Relaxed point defects in MoO2 (P21/c)

Each is one defect in a periodic cell, named by the atoms that it adds and removes. Nearby atoms may have rearranged, and its site needn't be the most stable one. Unless it was free, the lattice is the bulk crystal's, which may come from another functional.

One Mo vacancy (Mo23O48, net moment 1.4 μB), relaxed in r2SCAN:
71
Lattice="-8.4468 0 4.8542 8.2567 4.8727 4.8325 16.5133 19.4908 9.6651" pbc="T T T"
O -0.011 1.042 1.16
Mo 2.894 2.381 2.348
O 2.772 3.804 3.76
O -0.1 3.902 3.909
O 5.473 3.92 3.863
Mo 1.484 4.919 4.815
Mo 7.059 4.905 4.78
Mo 3.951 4.829 4.948
O 5.54 5.834 5.828
O -0.058 5.864 5.857
O 2.705 5.95 6.007
O 6.918 8.367 6.126
O -4.265 3.501 6.152
O -1.55 3.405 6.314
O 4.058 8.261 6.257
O 9.631 8.135 6.433
Mo 11.151 12.067 7.114
Mo 5.617 7.279 7.185
Mo 0.01 7.324 7.254
Mo 2.533 7.395 7.409
Mo 8.127 7.373 7.359
O 4.118 6.321 8.233
O 9.647 11.195 8.223
O -1.477 6.358 8.288
O 1.224 6.269 8.405
O 6.792 11.09 8.393
O 12.366 11.138 8.394
O 11.018 13.549 8.544
O 2.8 8.701 8.598
O 5.478 8.676 8.567
O 8.161 13.617 8.692
O 13.755 13.691 8.733
Mo 4.137 9.774 9.624
Mo 9.736 14.631 9.594
Mo 15.401 14.638 9.57
Mo 6.636 9.709 9.799
Mo 12.204 14.568 9.752
O 8.214 15.584 10.643
O 13.776 15.554 10.639
O 2.814 10.809 10.71
O 16.367 15.654 10.735
O 5.374 10.82 10.846
O 10.928 15.682 10.795
O 9.579 13.23 11.001
O 4.026 13.252 11.015
O 15.137 18.095 10.959
O 6.712 13.163 11.14
O 12.312 18.008 11.119
O 17.838 17.992 11.104
Mo 8.323 16.981 12.042
Mo 13.849 16.981 12.003
Mo 16.327 17.023 12.129
Mo 5.215 12.226 12.204
Mo 10.746 17.072 12.199
O 6.759 16.08 13.084
O 12.35 16.077 13.079
O 17.921 20.938 13.096
O 9.512 16.024 13.192
O 15.063 20.864 13.21
O 20.63 20.866 13.223
O 8.063 13.606 13.424
O 13.714 18.402 13.381
O 10.858 18.535 13.538
Mo 12.44 19.524 14.44
Mo 9.329 19.434 14.61
Mo 14.9 19.443 14.57
O 10.911 20.431 15.5
O 13.619 20.561 15.639
O 17.838 23.005 15.815
Mo 13.465 21.97 17.032
O 16.396 23.305 18.216
